Relaxed point defects in TaSb3O8 (Pc)

Each is one defect in a periodic cell, named by the atoms that it adds and removes. Nearby atoms may have rearranged, and its site needn't be the most stable one. Unless it was free, the lattice is the bulk crystal's, which may come from another functional.

One interstitial O atom (O65Sb24Ta8, charge +4), loosely relaxed in r2SCAN:
97
Lattice="0 -11.0128 0 9.7919 -5.5064 -0.0052 0.0329 0 11.866" pbc="T T T"
Ta 0.091 -10.46 0.043
Ta 4.965 -10.392 0.013
Sb 2.53 -7.64 0.025
Sb 7.384 -7.633 0.045
Ta 0.047 -4.833 0.031
Sb 2.542 -2.141 0.09
Sb 7.439 -13.173 0.173
O 3.548 -9.21 0.626
O 3.928 -11.966 0.73
O 8.388 -9.225 0.704
O 8.77 -6.457 0.72
O 3.513 -3.726 0.682
O 3.935 -6.465 0.751
O 8.906 -12.093 1.106
O 8.319 -14.776 1.186
O 5.741 -4.966 1.847
O 0.859 -10.544 1.929
O 5.715 -10.497 1.934
O 1.776 -7.77 1.916
O 6.515 -7.744 1.876
O 6.455 -13.259 1.963
O 0.755 -5.027 1.999
O 1.682 -2.261 1.955
Sb 0.374 -6.837 2.836
Sb 5.131 -6.7 2.892
Sb 7.043 -3.963 2.912
Sb 5.079 -12.181 3.036
Sb 2.284 -9.645 3.043
Sb 7.119 -9.513 3.034
Sb 0.211 -1.285 3.017
Sb 2.22 -4.022 3.059
O 8.405 -12.974 3.683
O 6.72 -5.727 3.962
O 0.876 -8.577 4.07
O 5.668 -8.587 4.101
O 5.779 -14.11 4.151
O 1.634 -11.386 4.187
O 6.457 -11.294 4.232
O 1.45 -5.895 4.19
O 0.823 -3.102 4.179
O 8.646 -15.663 5.092
O 8.503 -12.982 5.119
O 3.802 -10.355 5.332
O 3.415 -7.621 5.324
O 3.81 -4.869 5.335
O 8.653 -10.293 5.376
O 8.489 -7.524 5.397
O 3.546 -2.134 5.363
Sb 0.083 -8.905 5.931
Sb 4.831 -8.814 5.902
Ta 7.366 -6.082 5.937
Ta 2.485 -11.677 5.973
Sb 9.804 -8.871 5.995
Ta 2.428 -6.111 5.969
Sb 4.918 -3.395 5.982
Ta 7.22 -11.438 6.069
O 5.901 -7.225 6.423
O 5.978 -12.844 6.583
O 0.96 -7.31 6.618
O 6.311 -4.563 6.625
O 1.386 -10.114 6.653
O 6.214 -9.981 6.679
O 1.386 -4.568 6.657
O 1.054 -1.825 6.693
O 8.245 -5.949 7.746
O 8.929 -14.216 7.766
O 3.335 -11.528 7.823
O 8.156 -11.538 7.839
O 4.079 -8.728 7.797
O 3.227 -6.024 7.818
O 4.09 -3.27 7.836
O 9.003 -8.749 7.877
Sb 9.645 -6.974 8.843
Sb 9.595 -12.493 8.884
Sb 2.742 -9.775 8.925
Sb 4.681 -6.954 8.896
Sb 2.657 -4.222 8.904
Sb 7.618 -15.232 8.981
Sb 4.719 -12.513 8.955
Sb 7.593 -9.666 9.087
O 3.29 -7.876 10.049
O 4.112 -5.126 10.043
O 4.202 -10.659 10.074
O 8.225 -7.889 10.069
O 9.017 -5.103 10.139
O 3.277 -2.387 10.085
O 8.308 -13.456 10.223
O 8.993 -10.666 10.178
O 1.466 -11.66 11.336
O 6.096 -8.94 11.26
O 6.316 -6.177 11.253
O 6.474 -11.659 11.408
O 1.076 -8.878 11.445
O 1.43 -6.149 11.381
O 1.128 -3.38 11.394
O 6.126 -3.43 11.376
Ta 4.952 -4.878 11.796

One interstitial O atom (O65Sb24Ta8, charge -2), loosely relaxed in r2SCAN:
97
Lattice="0 -11.0128 0 9.7919 -5.5064 -0.0052 0.0329 0 11.866" pbc="T T T"
Ta 9.771 -10.358 0.047
Sb 2.484 -7.568 0.048
Sb 7.358 -7.558 0.046
Sb 2.398 -2.062 0.052
Ta 0.057 -10.276 0.289
O 8.128 -14.815 0.502
O 3.439 -9.194 0.646
O 3.985 -6.461 0.607
O 3.442 -3.69 0.558
O 8.78 -12.037 0.667
O 3.879 -11.948 0.654
O 8.293 -9.191 0.689
O 8.761 -6.411 0.754
O 1.319 -11.159 1.63
O 6.507 -13.218 1.883
O 5.695 -10.46 1.899
O 6.533 -7.696 1.923
O 0.661 -4.996 1.915
O 5.69 -4.956 1.885
O 0.252 -9.184 2.039
O 1.944 -7.4 1.987
O 1.718 -2.481 1.955
Sb 2.096 -9.634 2.885
Sb 0.162 -7.092 2.868
Sb 5.102 -12.242 2.981
Sb 7.126 -9.504 2.977
Sb 5.113 -6.721 3
Sb 2.172 -4.276 3.003
Sb 7.104 -4.024 2.978
Sb 0.324 -1.446 2.968
O 5.679 -14.136 4.114
O 6.55 -11.397 4.138
O 5.7 -8.622 4.13
O 1.59 -11.403 4.177
O 1.525 -5.913 4.232
O 6.567 -5.873 4.153
O 0.883 -3.202 4.186
O 0.957 -8.562 4.303
O 3.838 -10.359 5.343
O 3.789 -4.85 5.342
O 8.749 -15.854 5.381
O 8.441 -13.137 5.421
O 8.721 -10.358 5.387
O 3.547 -7.61 5.419
O 8.471 -7.613 5.391
O 3.563 -2.09 5.372
Ta 2.461 -11.642 5.948
Ta 7.359 -11.649 5.939
Ta 2.416 -6.16 5.916
Sb 0.053 -8.88 6.025
Sb 4.927 -8.89 5.972
Ta 7.401 -6.127 5.992
Sb 0.042 -3.393 6.025
Sb 4.911 -3.389 5.963
O 5.936 -12.845 6.608
O 6.298 -10.095 6.646
O 5.967 -7.34 6.612
O 6.28 -4.593 6.624
O 1.092 -1.839 6.595
O 1.431 -10.085 6.697
O 1.033 -7.318 6.748
O 1.431 -4.582 6.718
O 3.284 -11.514 7.834
O 8.168 -11.525 7.835
O 4.095 -8.773 7.845
O 3.29 -6.013 7.83
O 4.058 -3.267 7.83
O 9.003 -14.282 7.876
O 9.03 -8.792 7.859
O 8.194 -6 7.863
Sb 9.591 -12.48 8.924
Sb 2.673 -9.744 8.929
Sb 7.624 -9.725 8.909
Sb 4.691 -6.968 8.926
Sb 2.648 -4.284 8.896
Sb 7.611 -15.268 9.016
Sb 4.652 -12.511 8.951
Sb 9.669 -6.83 9.123
O 8.131 -13.361 10.03
O 4.142 -5.115 10.036
O 3.192 -2.346 10.045
O 9.077 -16.092 10.125
O 4.126 -10.604 10.071
O 8.999 -10.624 10.095
O 3.255 -7.853 10.055
O 8.223 -7.836 10.111
O 1.31 -11.668 11.109
O 5.878 -14.266 11.218
O 6.388 -6.04 11.244
O 6.351 -11.558 11.288
O 1.101 -8.835 11.334
O 5.96 -8.799 11.334
O 1.45 -6.063 11.305
O 1.023 -3.339 11.353
Ta 4.921 -4.813 11.834
Sb 7.343 -13.122 11.857
Ta 4.928 -10.329 11.86

One interstitial O atom (O65Sb24Ta8, charge -4), loosely relaxed in r2SCAN:
97
Lattice="0 -11.0128 0 9.7919 -5.5064 -0.0052 0.0329 0 11.866" pbc="T T T"
Ta 9.775 -15.855 0.006
Ta 9.751 -10.369 0.04
Sb 2.427 -7.593 0.019
Sb 7.294 -7.617 0.013
Ta 4.923 -4.8 0.032
Sb 2.445 -2.102 0.124
O 8.287 -14.7 0.539
O 8.754 -11.98 0.614
O 3.362 -9.224 0.627
O 8.261 -9.227 0.646
O 8.707 -6.475 0.633
O 3.924 -11.963 0.702
O 3.446 -3.699 0.655
O 3.859 -6.442 0.782
O 5.847 -4.799 1.731
O 6.566 -13.112 1.811
O 1.438 -7.836 1.78
O 0.538 -10.523 1.903
O 5.682 -10.393 1.885
O 6.466 -7.723 1.889
O 0.668 -5.05 1.94
O 1.691 -2.175 1.977
Sb 2.352 -9.528 2.839
Sb 7.165 -14.981 2.953
Sb 5.116 -12.243 2.953
Sb 7.114 -9.466 2.98
Sb 0.108 -6.908 2.978
Sb 4.938 -6.774 2.967
Sb 0.197 -1.264 2.96
O 3.573 -8.081 3.121
Sb 2.188 -4.25 3.14
O 5.715 -14.02 3.936
O 6.555 -11.347 4.128
O 0.89 -8.628 4.123
O 1.464 -5.983 4.148
O 5.85 -8.516 4.235
O 6.662 -5.641 4.248
O 0.866 -3.227 4.212
O 1.505 -11.517 4.267
O 3.464 -4.886 5.024
O 8.927 -15.962 5.327
O 3.88 -10.345 5.35
O 3.546 -2.069 5.309
O 8.386 -13.218 5.38
O 8.772 -10.409 5.385
O 8.507 -7.67 5.387
O 3.542 -7.608 5.651
Ta 2.458 -11.671 5.903
Ta 7.351 -11.683 5.922
Sb 0.08 -8.92 5.949
Ta 7.448 -6.138 5.911
Sb 4.927 -3.445 5.905
Sb 4.986 -8.882 6.011
Ta 2.415 -6.148 5.973
Sb 0.056 -3.416 6.027
O 5.92 -12.723 6.639
O 0.935 -7.306 6.632
O 5.985 -7.286 6.632
O 1.523 -10.02 6.668
O 6.397 -10.041 6.666
O 1.113 -1.875 6.716
O 1.395 -4.612 6.782
O 6.754 -4.643 6.919
O 8.199 -11.563 7.818
O 3.277 -11.519 7.849
O 3.3 -5.952 7.821
O 9.045 -14.351 7.851
O 4.191 -8.807 7.913
O 9 -8.839 7.872
O 8.407 -6.146 7.85
O 3.953 -3.212 7.953
Sb 7.612 -4.459 8.799
Sb 4.64 -12.557 8.939
Sb 9.58 -12.557 8.907
Sb 2.689 -9.771 8.868
Sb 7.577 -9.822 8.908
Sb 9.677 -7.093 9.037
Sb 4.701 -6.915 8.96
Sb 2.614 -4.243 8.999
O 8.112 -13.337 10.001
O 4.076 -10.615 10.096
O 9.042 -10.615 10.073
O 8.11 -7.912 10.053
O 3.266 -7.811 10.065
O 9.143 -5.244 10.053
O 4.1 -5.12 10.085
O 3.193 -2.345 10.141
O 5.887 -14.282 11.22
O 6.333 -11.543 11.242
O 1.051 -8.838 11.235
O 6.263 -6.128 11.231
O 5.89 -8.816 11.292
O 1.458 -6.051 11.306
O 1.48 -11.579 11.392
O 1.022 -3.313 11.43
Sb 7.35 -13.101 11.808
Ta 4.906 -10.363 11.854

One interstitial O atom (O65Sb24Ta8, charge +1, atomic moments summing to 0.9 μB), loosely relaxed in r2SCAN:
97
Lattice="0 -11.0128 0 9.7919 -5.5064 -0.0052 0.0329 0 11.866" pbc="T T T"
Sb 7.346 -13.125 0.045
Ta 4.871 -10.379 0.007
Ta 4.874 -4.853 0.033
Sb 2.433 -2.113 0.04
Sb 2.445 -7.617 0.056
Sb 7.321 -7.623 0.053
O 8.318 -14.726 0.664
O 8.758 -11.958 0.72
O 3.829 -11.947 0.717
O 8.3 -9.222 0.66
O 8.745 -6.466 0.704
O 3.845 -6.446 0.728
O 3.409 -3.694 0.7
O 3.385 -9.218 0.805
O 6.57 -13.23 1.922
O 0.738 -10.521 1.909
O 5.684 -10.511 1.893
O 1.575 -7.7 1.926
O 6.534 -7.736 1.94
O 0.784 -4.961 1.917
O 5.685 -4.971 1.923
O 1.614 -2.219 1.934
Sb 5.055 -12.282 2.95
Sb 2.105 -9.501 2.918
Sb 7.125 -15.012 2.987
Sb 7.104 -9.561 2.994
Sb 0.172 -6.676 3.006
Sb 5.126 -6.746 3.012
Sb 2.228 -4.001 2.987
Sb 0.167 -1.286 3.008
O 3.973 -10.291 3.875
O 0.79 -8.612 4.146
O 5.721 -14.151 4.163
O 1.585 -11.38 4.183
O 6.483 -11.406 4.165
O 5.844 -8.54 4.232
O 1.654 -5.887 4.159
O 6.549 -5.865 4.17
O 0.792 -3.132 4.165
O 3.921 -10.391 5.337
O 8.718 -10.441 5.302
O 8.794 -15.912 5.368
O 8.391 -13.187 5.424
O 3.543 -7.667 5.407
O 8.413 -7.659 5.418
O 3.855 -4.889 5.38
O 3.515 -2.121 5.386
Ta 7.318 -11.699 5.921
Ta 2.466 -6.156 5.946
Ta 7.39 -6.122 5.932
Ta 2.32 -11.77 5.981
Sb 9.762 -8.973 5.973
Sb 0.046 -8.899 5.993
Sb 5.023 -8.794 6.028
Sb 4.93 -3.397 5.974
O 5.877 -12.816 6.645
O 1.484 -10.071 6.619
O 1.031 -7.327 6.621
O 1.408 -4.59 6.644
O 0.983 -1.877 6.642
O 6.347 -10.061 6.672
O 5.944 -7.242 6.716
O 6.367 -4.535 6.654
O 8.154 -11.556 7.822
O 3.293 -11.511 7.761
O 8.951 -8.827 7.846
O 3.263 -6.041 7.85
O 8.177 -6.025 7.836
O 4.074 -3.286 7.843
O 9.016 -14.318 7.858
O 4.127 -8.789 7.857
Sb 4.664 -12.514 8.916
Sb 9.572 -12.498 8.944
Sb 2.676 -9.751 8.908
Sb 7.525 -9.819 8.897
Sb 2.653 -4.272 8.932
Sb 7.551 -4.268 8.887
Sb 4.682 -6.963 8.984
Sb 9.528 -7.016 8.982
O 8.139 -13.389 10.068
O 4.073 -10.642 10.087
O 8.99 -10.65 10.073
O 3.257 -7.91 10.094
O 8.088 -7.893 10.067
O 4.089 -5.126 10.101
O 8.98 -5.15 10.071
O 3.227 -2.378 10.055
O 1.398 -11.633 11.295
O 6.296 -11.617 11.307
O 1.406 -6.125 11.302
O 6.296 -6.111 11.316
O 1.05 -3.354 11.333
O 5.94 -3.339 11.349
O 1.071 -8.878 11.356
O 5.896 -8.836 11.369
Ta 9.779 -15.886 11.846
Ta 9.791 -10.371 11.859

One interstitial O atom (O65Sb24Ta8, charge +3, atomic moments summing to 0.8 μB), loosely relaxed in r2SCAN:
97
Lattice="0 -11.0128 0 9.7919 -5.5064 -0.0052 0.0329 0 11.866" pbc="T T T"
Ta 0.063 -10.409 0.004
Ta 4.972 -10.389 0.021
Sb 2.543 -7.64 0.007
Ta 0.038 -4.841 0.031
Sb 7.446 -13.17 0.122
Sb 7.396 -7.625 0.063
Sb 2.529 -2.128 0.083
O 3.561 -9.202 0.632
O 3.943 -11.97 0.712
O 8.386 -9.228 0.717
O 3.917 -6.458 0.719
O 8.803 -6.464 0.728
O 3.503 -3.714 0.695
O 8.393 -14.752 0.846
O 8.909 -12.058 1.087
O 6.5 -13.289 1.933
O 0.846 -10.52 1.918
O 5.731 -10.508 1.929
O 1.756 -7.778 1.907
O 6.531 -7.745 1.905
O 5.724 -4.998 1.879
O 0.797 -5.004 1.99
O 1.678 -2.234 1.954
Sb 0.39 -6.792 2.839
Sb 5.112 -6.737 2.933
Sb 5.117 -12.242 3.013
Sb 2.286 -9.652 3.042
Sb 7.113 -9.527 3.044
Sb 7.084 -4.027 2.964
Sb 0.199 -1.252 2.979
Sb 2.232 -3.98 3.073
O 8.436 -12.84 3.697
O 5.741 -14.122 4.144
O 0.872 -8.593 4.076
O 5.666 -8.598 4.123
O 6.577 -5.83 4.089
O 1.625 -11.378 4.183
O 6.437 -11.306 4.238
O 1.5 -5.884 4.182
O 0.805 -3.1 4.177
O 8.502 -12.978 5.149
O 8.665 -15.739 5.217
O 3.795 -10.35 5.335
O 3.428 -7.613 5.329
O 3.798 -4.857 5.337
O 8.651 -10.299 5.374
O 8.445 -7.562 5.412
O 3.545 -2.125 5.367
Sb 0.086 -8.912 5.936
Sb 4.826 -8.824 5.927
Ta 7.337 -6.11 5.946
Ta 2.478 -11.672 5.972
Sb 9.795 -8.868 5.996
Ta 2.431 -6.109 5.978
Sb 4.918 -3.393 5.98
Ta 7.221 -11.447 6.067
O 5.875 -7.256 6.519
O 5.99 -12.855 6.586
O 0.966 -7.31 6.606
O 1.409 -10.096 6.669
O 6.209 -9.996 6.687
O 1.38 -4.567 6.657
O 6.292 -4.573 6.655
O 1.038 -1.811 6.667
O 8.921 -14.211 7.749
O 3.332 -11.532 7.825
O 8.152 -11.521 7.838
O 4.063 -8.737 7.809
O 3.247 -6.022 7.82
O 8.213 -5.973 7.789
O 4.082 -3.268 7.836
O 9.002 -8.753 7.882
Sb 7.599 -15.239 8.948
Sb 9.591 -12.487 8.874
Sb 2.733 -9.781 8.943
Sb 4.699 -6.962 8.892
Sb 9.64 -6.964 8.867
Sb 2.671 -4.232 8.928
Sb 4.717 -12.514 8.959
Sb 7.595 -9.66 9.087
O 3.298 -7.879 10.037
O 4.208 -10.658 10.076
O 8.238 -7.885 10.09
O 4.125 -5.13 10.057
O 9.038 -5.102 10.09
O 3.28 -2.391 10.083
O 8.28 -13.421 10.15
O 8.997 -10.659 10.168
O 6.073 -14.403 11.347
O 1.466 -11.664 11.328
O 6.099 -8.922 11.271
O 6.343 -6.153 11.281
O 6.489 -11.637 11.386
O 1.139 -8.894 11.376
O 1.414 -6.165 11.378
O 1.131 -3.392 11.403
Ta 4.96 -4.866 11.827

One interstitial O atom (O65Sb24Ta8, charge -1, atomic moments summing to 0.9 μB), loosely relaxed in r2SCAN:
97
Lattice="0 -11.0128 0 9.7919 -5.5064 -0.0052 0.0329 0 11.866" pbc="T T T"
Sb 7.304 -13.117 -0.002
Ta 9.75 -10.375 0.027
Sb 2.5 -7.581 0.039
Sb 7.358 -7.565 0.047
Sb 2.417 -2.093 0.037
Ta 0.03 -10.283 0.252
O 8.137 -14.804 0.504
O 3.987 -6.464 0.6
O 3.447 -3.7 0.589
O 8.764 -12.033 0.71
O 3.859 -11.945 0.659
O 3.445 -9.2 0.653
O 8.302 -9.196 0.691
O 8.751 -6.413 0.767
O 1.263 -11.089 1.663
O 6.498 -13.223 1.883
O 5.694 -10.468 1.895
O 6.529 -7.703 1.92
O 5.695 -4.964 1.879
O 1.691 -2.433 1.948
O 1.978 -7.45 1.993
O 0.656 -5.044 1.951
O 0.244 -9.234 2.071
Sb 2.161 -9.618 2.936
Sb 0.264 -7.031 2.895
Sb 5.094 -12.249 2.982
Sb 7.118 -9.507 2.974
Sb 5.114 -6.724 2.997
Sb 2.167 -4.23 3.001
Sb 7.101 -4.027 2.984
Sb 0.289 -1.432 3.008
O 5.671 -14.138 4.111
O 6.545 -11.399 4.135
O 5.695 -8.62 4.126
O 1.593 -11.386 4.169
O 1.513 -5.909 4.205
O 6.563 -5.874 4.152
O 0.868 -3.183 4.178
O 1.005 -8.537 4.308
O 3.83 -10.348 5.332
O 3.777 -4.843 5.328
O 8.748 -15.846 5.368
O 8.464 -13.121 5.365
O 8.721 -10.353 5.38
O 3.552 -7.598 5.425
O 8.473 -7.606 5.38
O 3.561 -2.083 5.372
Ta 7.36 -11.648 5.929
Ta 2.428 -6.156 5.938
Ta 2.462 -11.638 5.958
Sb 0.049 -8.874 6.019
Sb 4.931 -8.89 5.97
Ta 7.394 -6.123 5.986
Sb 0.032 -3.385 6.027
Sb 4.907 -3.387 5.958
O 5.953 -12.855 6.603
O 6.299 -10.1 6.642
O 5.974 -7.345 6.615
O 6.271 -4.598 6.619
O 1.081 -1.827 6.59
O 1.43 -10.073 6.69
O 1.022 -7.302 6.73
O 1.429 -4.572 6.698
O 3.29 -11.514 7.827
O 8.17 -11.522 7.83
O 4.098 -8.773 7.842
O 3.29 -6.015 7.819
O 4.061 -3.266 7.825
O 8.991 -14.27 7.863
O 9.026 -8.787 7.863
O 8.197 -5.995 7.859
Sb 4.662 -12.511 8.942
Sb 9.587 -12.483 8.917
Sb 2.677 -9.745 8.927
Sb 7.609 -9.73 8.898
Sb 4.699 -6.97 8.921
Sb 2.654 -4.274 8.898
Sb 7.606 -15.26 9.014
Sb 9.652 -6.845 9.101
O 8.141 -13.363 10.039
O 3.255 -7.859 10.045
O 4.137 -5.117 10.035
O 3.198 -2.357 10.037
O 9.075 -16.098 10.12
O 4.125 -10.612 10.068
O 8.984 -10.635 10.102
O 8.222 -7.844 10.112
O 1.308 -11.693 11.15
O 5.88 -14.269 11.22
O 6.392 -6.042 11.239
O 6.348 -11.562 11.279
O 5.961 -8.804 11.332
O 1.431 -6.093 11.328
O 1.108 -8.85 11.355
O 1.043 -3.379 11.371
Ta 4.933 -4.823 11.833
Ta 4.929 -10.334 11.859

Ta in place of one Sb atom (O64Sb23Ta9, charge +2), loosely relaxed in r2SCAN:
96
Lattice="0 -11.0128 0 9.7919 -5.5064 -0.0052 0.0329 0 11.866" pbc="T T T"
Ta 4.932 -4.874 0.002
Sb 2.469 -2.155 0.011
Sb 7.399 -13.154 0.062
Ta 4.938 -10.454 0.067
Sb 7.356 -7.64 0.059
Sb 2.503 -7.682 0.168
O 8.424 -14.718 0.664
O 3.82 -11.954 0.692
O 8.366 -9.222 0.658
O 3.917 -6.491 0.736
O 8.784 -6.457 0.72
O 3.472 -3.72 0.67
O 8.764 -11.96 0.76
O 3.398 -9.249 1.268
O 6.588 -13.281 1.926
O 0.912 -10.485 1.891
O 5.732 -10.54 1.916
O 6.595 -7.725 1.938
O 0.804 -5.003 1.906
O 5.733 -4.992 1.894
O 1.627 -2.28 1.875
O 1.668 -7.767 2.052
Sb 5.132 -12.361 3.023
Ta 2.184 -9.61 3.003
Sb 7.134 -9.559 2.984
Sb 5.116 -6.762 2.958
Sb 0.195 -6.693 2.965
Sb 2.253 -4.051 2.972
Sb 7.171 -4.073 3.003
Sb 0.219 -1.35 2.976
O 1.726 -11.376 3.992
O 5.762 -14.16 4.149
O 5.73 -8.622 4.096
O 0.812 -3.133 4.104
O 6.528 -11.443 4.154
O 0.968 -8.717 4.164
O 6.529 -5.877 4.16
O 1.61 -5.844 4.168
O 3.544 -10.08 4.798
O 8.729 -15.867 5.341
O 8.459 -13.123 5.339
O 3.735 -12.935 5.346
O 8.476 -7.596 5.342
O 3.582 -7.49 5.329
O 3.75 -4.741 5.347
O 8.66 -10.335 5.363
Ta 7.342 -11.666 5.933
Ta 2.467 -11.608 5.917
Sb 4.851 -8.864 5.869
Sb 9.807 -8.888 5.948
Ta 7.339 -6.162 5.932
Sb 0.017 -8.894 5.982
Ta 2.431 -6.093 5.953
Sb 4.949 -3.375 5.979
O 6.076 -10.205 6.539
O 1.129 -1.807 6.45
O 1.427 -10.082 6.6
O 5.974 -7.397 6.585
O 1.046 -7.335 6.591
O 6.024 -12.916 6.719
O 1.365 -4.56 6.674
O 6.283 -4.621 6.67
O 3.373 -11.433 7.712
O 8.976 -14.276 7.835
O 8.171 -11.496 7.816
O 4.028 -8.739 7.783
O 8.991 -8.735 7.815
O 3.275 -6.011 7.832
O 8.16 -6.008 7.834
O 4.068 -3.23 7.82
Sb 4.704 -12.486 8.859
Sb 9.579 -12.486 8.917
Sb 7.601 -9.736 8.907
Sb 4.681 -6.992 8.918
Sb 7.539 -4.253 8.878
Sb 2.684 -4.241 8.947
Sb 2.692 -9.713 8.982
Sb 9.569 -6.946 8.959
O 3.273 -2.375 10.03
O 8.172 -13.375 10.076
O 4.081 -10.605 10.141
O 9.004 -10.639 10.073
O 8.171 -7.889 10.076
O 4.132 -5.133 10.081
O 9.019 -5.117 10.06
O 3.329 -7.947 10.162
O 1.38 -11.717 11.262
O 6.327 -11.631 11.338
O 6.351 -6.132 11.287
O 1.128 -3.436 11.29
O 6.007 -3.362 11.344
O 1.245 -8.987 11.388
O 5.902 -8.856 11.428
O 1.414 -6.227 11.38
Ta 0.035 -10.418 11.846
Ta 0.047 -4.896 11.853

Ta in place of one Sb atom (O64Sb23Ta9, charge -2), loosely relaxed in r2SCAN:
96
Lattice="0 -11.0128 0 9.7919 -5.5064 -0.0052 0.0329 0 11.866" pbc="T T T"
Sb 2.594 -7.679 0.045
Ta 0.023 -4.913 0.013
Sb 7.336 -13.103 0.064
Ta 4.83 -10.448 0.137
O 3.947 -12.153 0.573
O 8.272 -9.255 0.621
O 8.749 -6.525 0.611
O 3.357 -3.746 0.598
O 8.291 -14.731 0.703
O 8.777 -11.982 0.694
O 3.996 -6.32 0.858
O 3.394 -9.898 1.652
O 0.643 -10.568 1.901
O 5.85 -10.55 1.925
O 6.587 -7.648 1.881
O 0.778 -5.011 1.931
O 5.791 -4.876 1.902
O 1.601 -2.248 1.862
O 6.619 -13.184 1.979
O 1.721 -7.895 2.138
Sb 0.041 -1.414 2.849
Sb 7.177 -9.422 2.913
Sb 7.213 -14.987 2.972
Ta 2.077 -9.753 2.992
Sb 5.129 -6.671 2.962
Sb 2.222 -4.052 2.958
Sb 5.155 -12.249 3.065
Sb 0.287 -6.845 3.068
O 1.362 -11.485 4.032
O 5.765 -8.501 3.988
O 6.611 -5.832 4.134
O 0.798 -3.163 4.094
O 5.786 -14.088 4.16
O 0.86 -8.672 4.241
O 1.667 -5.859 4.155
O 6.47 -11.332 4.301
O 3.26 -10.261 4.438
O 3.682 -12.943 5.332
O 8.853 -10.462 5.311
O 3.569 -7.535 5.349
O 3.816 -4.744 5.292
O 8.454 -13.187 5.424
O 8.426 -7.677 5.379
O 8.779 -15.911 5.466
Ta 2.4 -11.59 5.81
Sb 4.933 -8.988 5.873
Ta 7.347 -6.17 5.916
Ta 2.506 -6.135 5.942
Ta 7.434 -11.646 5.973
Sb 0.059 -8.892 6.033
Sb 0.048 -3.41 5.95
Sb 4.958 -3.342 5.963
O 1.086 -1.789 6.467
O 1.525 -10.034 6.616
O 5.936 -7.335 6.571
O 6.302 -4.582 6.648
O 5.979 -12.831 6.71
O 1.09 -7.304 6.652
O 1.466 -4.512 6.657
O 6.699 -10.108 6.89
O 3.363 -11.418 7.653
O 9.021 -8.818 7.833
O 8.107 -6.063 7.849
O 3.392 -5.935 7.75
O 4.064 -3.208 7.805
O 9.063 -14.365 7.902
O 8.351 -11.654 7.868
O 4.175 -8.737 7.927
Sb 4.621 -12.442 8.833
Sb 7.585 -9.943 8.808
Sb 4.761 -6.989 8.819
Sb 2.684 -4.26 8.911
Sb 7.543 -4.271 8.881
Sb 2.701 -9.587 8.963
Sb 9.488 -7.02 8.976
Sb 9.68 -12.572 9.067
O 3.181 -7.697 9.871
O 8.058 -7.919 10.027
O 3.149 -2.328 9.954
O 8.124 -13.379 10.086
O 9.133 -10.728 10.07
O 8.925 -5.182 10.068
O 4.151 -5.04 10.057
O 3.997 -10.529 10.207
O 0.929 -8.875 11.223
O 6.324 -6.087 11.246
O 1.438 -11.588 11.329
O 0.997 -3.338 11.27
O 5.942 -14.279 11.354
O 6.314 -11.536 11.358
O 1.493 -6.125 11.427
O 5.737 -8.799 11.505
Ta 9.775 -15.863 11.834
Sb 2.444 -2.146 11.842
Sb 7.323 -7.645 11.852
Ta 4.927 -4.846 11.859

Ta in place of one Sb atom (O64Sb23Ta9, charge -4), loosely relaxed in r2SCAN:
96
Lattice="0 -11.0128 0 9.7919 -5.5064 -0.0052 0.0329 0 11.866" pbc="T T T"
Ta 9.71 -15.837 0.011
Ta 9.768 -10.397 0.009
Sb 7.268 -7.626 0.046
Sb 7.298 -13.073 0.062
Ta 4.796 -10.436 0.142
Sb 2.557 -7.644 0.088
O 3.938 -12.167 0.521
O 3.29 -3.743 0.532
O 8.724 -6.489 0.635
O 8.24 -14.697 0.724
O 8.731 -11.944 0.677
O 8.233 -9.238 0.695
O 3.948 -6.271 0.868
O 3.378 -9.908 1.61
O 1.64 -2.191 1.804
O 0.647 -10.494 1.913
O 5.809 -10.544 1.942
O 6.565 -7.615 1.936
O 0.749 -4.97 1.926
O 5.758 -4.838 1.913
O 6.587 -13.152 1.98
O 1.831 -7.853 2.234
Sb 2.26 -4.002 2.825
Sb 7.131 -9.417 2.937
Sb 0.083 -1.439 2.917
Sb 7.198 -14.95 2.96
Ta 2.095 -9.699 2.993
Sb 5.111 -6.606 3.012
Sb 5.071 -12.252 3.059
Sb 0.241 -6.788 3.165
O 1.391 -11.448 4.04
O 5.711 -8.485 4.008
O 0.898 -3.093 3.978
O 5.766 -14.054 4.144
O 1.715 -5.832 4.164
O 6.574 -5.766 4.164
O 6.303 -11.336 4.324
O 0.839 -8.661 4.274
O 3.305 -10.226 4.414
O 8.903 -11.083 4.754
O 8.369 -7.601 5.175
O 3.673 -12.963 5.32
O 3.903 -4.79 5.268
O 3.615 -7.582 5.43
O 8.293 -13.461 5.549
O 8.889 -5 5.543
Ta 7.494 -11.728 5.834
Ta 2.396 -11.611 5.824
Sb 4.981 -9.011 5.881
Ta 7.392 -6.196 5.921
Ta 2.544 -6.133 5.925
Sb 0.034 -3.505 5.917
Sb 4.984 -3.341 5.96
Sb 0.082 -8.925 6.071
O 1.093 -1.772 6.437
O 1.609 -9.994 6.626
O 7.084 -10.011 6.631
O 5.987 -7.368 6.621
O 1.068 -7.274 6.615
O 6.348 -4.546 6.65
O 5.932 -12.793 6.723
O 1.737 -4.544 6.824
O 3.365 -11.444 7.666
O 8.403 -11.658 7.802
O 3.493 -6.021 7.76
O 4.069 -3.252 7.804
O 8.093 -6.083 7.892
O 9.134 -14.406 7.97
O 4.24 -8.802 7.989
O 9.067 -8.763 8.045
Sb 7.605 -9.941 8.704
Sb 4.604 -12.507 8.813
Sb 2.656 -4.391 8.8
Sb 4.816 -7.047 8.87
Sb 7.536 -4.287 8.855
Sb 2.705 -9.581 8.979
Sb 9.659 -12.565 9.091
Sb 9.467 -7.038 9.077
O 3.18 -7.693 9.89
O 3.079 -2.302 9.903
O 4.207 -5.069 10.033
O 8.085 -13.343 10.084
O 9.058 -10.725 10.079
O 7.998 -7.899 10.111
O 8.86 -5.149 10.127
O 3.966 -10.491 10.245
O 1.408 -11.537 11.319
O 0.871 -8.827 11.252
O 6.304 -6.072 11.31
O 0.904 -3.285 11.266
O 5.9 -14.245 11.354
O 6.3 -11.502 11.359
O 1.456 -6.088 11.433
O 5.707 -8.77 11.555
Ta 4.899 -4.83 11.827
Sb 2.41 -2.119 11.772
